Relaxed crystal structures

InGaBr3 (P21/c), relaxed in r2SCAN+rVV10:
{"group": "P2_1/c", "cell": {"a": 7.148, "b": 8.701, "c": 12.293, "beta": 122.23}, "sites": [["In", "4e", 0.1989, 0.1287, 0.2481], ["Ga", "4e", 0.1351, 0.5959, 0.0608], ["Br", "4e", 0.0483, 0.1784, 0.9269], ["Br", "4e", 0.331, 0.6881, 0.9665], ["Br", "4e", 0.3989, 0.507, 0.2731]]}

InGaBr4 (P2/c), relaxed in r2SCAN+rVV10:
{"group": "P2/c", "cell": {"a": 8.679, "b": 7.332, "c": 13.027, "beta": 106.3}, "sites": [["In", "2e", 0, 0.0888, 0.25], ["In", "2f", 0.5, 0.6211, 0.25], ["Ga", "4g", 0.2843, 0.2127, 0.047], ["Br", "4g", 0.1531, 0.4267, 0.1264], ["Br", "4g", 0.1993, 0.2622, 0.8612], ["Br", "4g", 0.21, 0.0798, 0.5858], ["Br", "4g", 0.4394, 0.2598, 0.3921]]}

InGa3N4 (Cm), relaxed in r2SCAN+rVV10:
{"group": "Cm", "cell": {"a": 12.036, "b": 3.258, "c": 5.667, "beta": 117.79}, "sites": [["In", "2a", 0, 0, 0], ["Ga", "2a", 0.2457, 0, 0.5811], ["Ga", "2a", 0.498, 0, 0.5038], ["Ga", "2a", 0.7541, 0, 0.0912], ["N", "2a", 0.1994, 0, 0.1997], ["N", "2a", 0.4262, 0, 0.7424], ["N", "2a", 0.6863, 0, 0.6926], ["N", "2a", 0.9374, 0, 0.2919]]}

InGaSe3 (P61), relaxed in r2SCAN+rVV10:
{"group": "P6_1", "cell": {"a": 6.997, "c": 18.781}, "sites": [["In", "6a", 0.0072, 0.3345, 0], ["Ga", "6a", 0.0134, 0.3285, 0.6382], ["Se", "6a", 0.0194, 0.7208, 0.0091], ["Se", "6a", 0.0241, 0.6469, 0.3498], ["Se", "6a", 0.0527, 0.3694, 0.1515]]}

InGa3N4 (Pmn21), relaxed in r2SCAN+rVV10:
{"group": "Pmn2_1", "cell": {"a": 6.53, "b": 5.65, "c": 5.302}, "sites": [["In", "2a", 0, 0.1639, 0], ["Ga", "2a", 0, 0.8231, 0.5017], ["Ga", "4b", 0.2493, 0.3367, 0.5014], ["N", "2a", 0, 0.1594, 0.4086], ["N", "2a", 0, 0.8055, 0.8691], ["N", "4b", 0.2661, 0.3441, 0.868]]}
